Relaxed structures: In0.5625Al0.25Ga0.1875As/In0.0625Ga0.9375As0.5625Sb0.4375 on InP(001)

Each layer is strained to the substrate's lattice, and an alloy is one quasirandom cell.

A superlattice of the two layers (Al6As39Ga26In16Sb9), relaxed in r2SCAN:
96
Lattice="8.3226 0 0 0 8.3226 0 0 0 35.3317" pbc="T T T"
Al 4.2 8.313 0.632
In 8.269 0.054 0.69
In 8.297 4.108 0.72
Al 4.181 4.174 0.667
As 2.188 0.013 2.04
As 2.201 4.145 2.109
As 6.115 4.238 2.197
As 6.118 8.25 2.172
In 2.122 6.266 3.638
Ga 6.185 6.258 3.625
In 2.156 2.052 3.675
In 6.17 2.068 3.692
As 8.207 6.246 5.03
As 0.005 2.082 5.161
As 4.268 6.342 5.172
As 4.158 1.976 5.345
In 4.194 4.21 6.7
In 8.275 4.205 6.685
Al 4.197 8.27 6.708
In 8.279 8.283 6.686
As 2.18 8.204 8.113
As 2.081 4.264 8.21
As 6.133 8.318 8.232
As 6.226 4.155 8.329
In 2.135 2.05 9.626
Al 6.193 2.052 9.644
Ga 2.129 6.258 9.615
Ga 6.197 6.26 9.631
As 0.005 6.267 10.888
As 8.22 2.055 11.001
As 4.159 6.251 11.081
As 4.274 2.065 11.194
Al 4.189 4.193 12.491
In 8.279 4.204 12.488
Al 4.181 8.285 12.533
In 8.296 8.278 12.539
As 2.182 4.17 13.882
As 6.123 4.279 14.003
As 6.136 8.197 14.028
As 2.179 8.314 13.956
In 6.2 2.081 15.448
In 2.128 2.113 15.491
In 2.135 6.209 15.517
Ga 6.176 6.235 15.511
As 8.209 6.152 16.904
As 8.303 2.17 16.985
As 4.188 2.071 17.104
As 4.266 6.242 17.075
Ga 4.268 4.147 18.426
Ga 8.205 4.182 18.388
In 8.307 8.299 18.43
Ga 4.194 0.005 18.466
As 2.18 0.001 19.889
As 6.156 0.009 19.931
As 6.237 4.149 19.904
Sb 2.076 4.178 19.862
Ga 2.095 1.991 21.341
Ga 6.226 2.061 21.317
Ga 2.184 6.35 21.327
Ga 6.158 6.255 21.265
As 4.164 2.049 22.717
As 8.32 2.015 22.707
As 4.182 6.286 22.739
Sb 8.32 6.282 22.768
Ga 4.161 4.16 24.006
Ga 0.006 4.026 24.112
Ga 4.172 0.019 24.187
Ga 8.315 0.11 24.289
As 2.112 0.048 25.637
As 6.212 0.05 25.62
Sb 2.126 4.132 25.619
Sb 6.202 4.128 25.615
Ga 2.093 6.34 27.048
Ga 6.228 6.358 27.018
Ga 6.129 1.978 27.137
Ga 2.2 2.001 27.161
As 4.181 2.013 28.632
Sb 8.31 2.093 28.593
Sb 8.305 6.233 28.587
Sb 4.176 6.297 28.63
Ga 4.24 4.046 30.017
Ga 4.166 0.106 30.196
Ga 8.212 4.159 30.171
In 0.012 0.004 30.38
Sb 2.131 4.129 31.575
As 6.162 4.125 31.567
As 6.086 0.034 31.719
As 2.25 0.054 31.747
Ga 6.071 6.212 32.964
Ga 2.277 6.302 33.049
Ga 6.178 2.108 33.079
Ga 2.148 2.044 33.195
Sb 8.314 6.237 34.313
As 8.288 2.085 34.4
As 4.207 2.1 34.62
As 4.197 6.227 34.581
